Relaxed structures: Y0.5Bi0.5Al0.25Sc0.75O3/BaTiO3 on KTa0.75Nb0.25O3(001)

Each layer is strained to the substrate's lattice, and an alloy is one ordered cell. In a superlattice, the layers' middles were held while the interfaces relaxed.

Bulk Y0.5Bi0.5Al0.25Sc0.75O3, strained in its (001) plane, started from a⁻a⁻c⁺ tilts (Y0.5Bi0.5Al0.25Sc0.75O3), relaxed in r2SCAN:
{"group": "P-1", "cell": {"a": 5.645, "b": 5.645, "c": 7.751, "alpha": 90.04, "beta": 90.22, "gamma": 90.0}, "sites": [["Al", "1a", 0, 0, 0], ["Bi", "2i", 0.0116, 0.5416, 0.7579], ["O", "2i", 0.1124, 0.0262, 0.235], ["O", "2i", 0.1924, 0.2851, 0.9459], ["O", "2i", 0.1987, 0.3016, 0.5629], ["O", "2i", 0.2933, 0.8121, 0.944], ["O", "2i", 0.3184, 0.8169, 0.554], ["O", "2i", 0.3897, 0.5527, 0.2478], ["Sc", "1b", 0, 0, 0.5], ["Sc", "1e", 0.5, 0.5, 0], ["Sc", "1h", 0.5, 0.5, 0.5], ["Y", "2i", 0.4932, 0.0496, 0.7523]]}

Bulk Y0.5Bi0.5Al0.25Sc0.75O3, strained in its (001) plane, started from a⁻a⁻c⁻ tilts (Y0.5Bi0.5Al0.25Sc0.75O3), relaxed in r2SCAN:
{"group": "P-1", "cell": {"a": 5.645, "b": 5.645, "c": 7.751, "alpha": 90.04, "beta": 90.22, "gamma": 90.0}, "sites": [["Al", "1a", 0, 0, 0], ["Bi", "2i", 0.0116, 0.5416, 0.7579], ["O", "2i", 0.1124, 0.0261, 0.235], ["O", "2i", 0.1923, 0.2852, 0.9459], ["O", "2i", 0.1988, 0.3015, 0.563], ["O", "2i", 0.2933, 0.8121, 0.9439], ["O", "2i", 0.3184, 0.8169, 0.5538], ["O", "2i", 0.3897, 0.5526, 0.2478], ["Sc", "1b", 0, 0, 0.5], ["Sc", "1e", 0.5, 0.5, 0], ["Sc", "1h", 0.5, 0.5, 0.5], ["Y", "2i", 0.4932, 0.0496, 0.7522]]}

A superlattice of the two layers (3 Al, 11 Ba, 6 Bi, 72 O, 10 Sc, 11 Ti and 7 Y atoms), relaxed in r2SCAN:
120
Lattice="5.645 0 0 0 5.645 0 -0.0955 -0.0196 47.1685" pbc="T T T"
O 4.063 1.143 0.124
O 4.558 4.034 0.12
O 0.105 0.016 1.985
Ba -0.003 2.769 2.075
O 2.736 2.851 2.088
Ba 2.808 5.603 2.057
O 4.22 1.452 3.995
Ti 2.81 2.708 4.011
O 4.256 4.286 3.992
Ti 0.01 5.534 4.022
O 1.437 1.429 4.054
O 1.377 4.263 4.054
O -0.012 0.009 6.007
Ba -0.004 2.801 6.026
O 2.833 2.835 6.025
Ba 2.826 5.623 6.024
Ti 0 0 7.992
O 1.411 1.411 7.992
O 4.234 1.411 7.992
Ti 2.822 2.822 7.992
O 1.411 4.234 7.992
O 4.234 4.234 7.992
O 0 0 9.99
Ba 2.822 0 9.99
Ba 0 2.823 9.99
O 2.822 2.822 9.99
Ti 0 0 11.987
O 1.411 1.411 11.988
O 4.234 1.411 11.987
Ti 2.823 2.822 11.987
O 1.411 4.234 11.988
O 4.234 4.234 11.987
O 0 0 13.985
Ba 2.823 0 13.985
Ba 0 2.822 13.985
O 2.823 2.823 13.985
Ti 0.002 0.099 16.023
O 1.393 1.358 15.984
O 4.25 1.354 16.01
Ti 2.812 2.915 15.979
O 1.431 4.17 15.985
O 4.208 4.166 16.019
Ba 2.808 0.031 18
O 2.763 2.77 18.014
Ba -0.002 2.851 17.986
O 0.046 5.614 17.987
O 4.272 1.347 19.914
O 4.197 4.206 19.94
Ti 2.847 2.951 19.983
Ti 5.597 0.085 20.083
O 1.442 4.163 20.109
O 1.456 1.215 20.22
O 3.038 2.6 21.859
Y 2.884 0.319 22.048
Ba 0.031 2.901 21.97
O 5.236 5.612 21.996
O 1.764 4.606 23.483
O 1.325 1.464 23.646
Al 0.138 0.003 23.931
Sc 2.817 2.837 23.9
O 4.105 1.094 24.141
O 4.592 4.091 24.294
Y 2.874 5.435 25.695
O 0.632 0.075 25.766
Bi -0.041 2.676 25.797
O 2.226 3.185 25.823
O 3.851 1.061 27.267
O 4.552 3.931 27.312
Sc -0.005 0.024 27.772
Sc 2.82 2.845 27.783
O 1.117 1.713 28.251
O 1.761 4.592 28.262
O 3.422 2.516 29.735
Y 2.746 0.281 29.762
Bi 0.054 3.084 29.772
O 4.974 5.491 29.836
O 1.051 1.602 31.247
O 1.62 4.577 31.232
Al -0.037 -0.008 31.666
Sc 2.786 2.815 31.666
O 3.951 1.053 32.1
O 4.52 4.028 32.085
O 0.591 0.139 33.488
Bi 5.536 2.579 33.543
O 2.156 3.111 33.587
Y 2.817 5.356 33.586
O 3.798 1.023 35.123
O 4.474 3.932 35.054
Sc -0.051 -0.011 35.542
Sc 2.771 2.812 35.542
O 1.068 1.691 36.029
O 1.744 4.601 35.96
Y 2.725 0.268 37.497
O 3.386 2.513 37.496
Bi 0.007 3.045 37.541
O 4.951 5.485 37.596
O 1.03 1.591 38.978
O 1.586 4.566 38.962
Al -0.062 -0.003 39.396
Sc 2.743 2.812 39.403
O 3.923 1.056 39.833
O 4.48 4.033 39.83
O 0.571 0.126 41.196
Bi 5.479 2.604 41.276
O 2.114 3.127 41.314
Y 2.796 5.363 41.31
O 3.785 1.048 42.825
O 4.454 3.935 42.78
Sc -0.055 0.015 43.203
Sc 2.714 2.823 43.26
O 1.716 4.612 43.686
O 1.077 1.662 43.775
Y 2.651 0.319 45.21
O 3.327 2.562 45.198
O 4.941 5.46 45.209
Bi 5.55 3.114 45.29
O 1.099 1.531 46.803
O 1.525 4.513 46.751
Ti 5.438 0.037 47.141
Sc 2.751 2.878 47.154
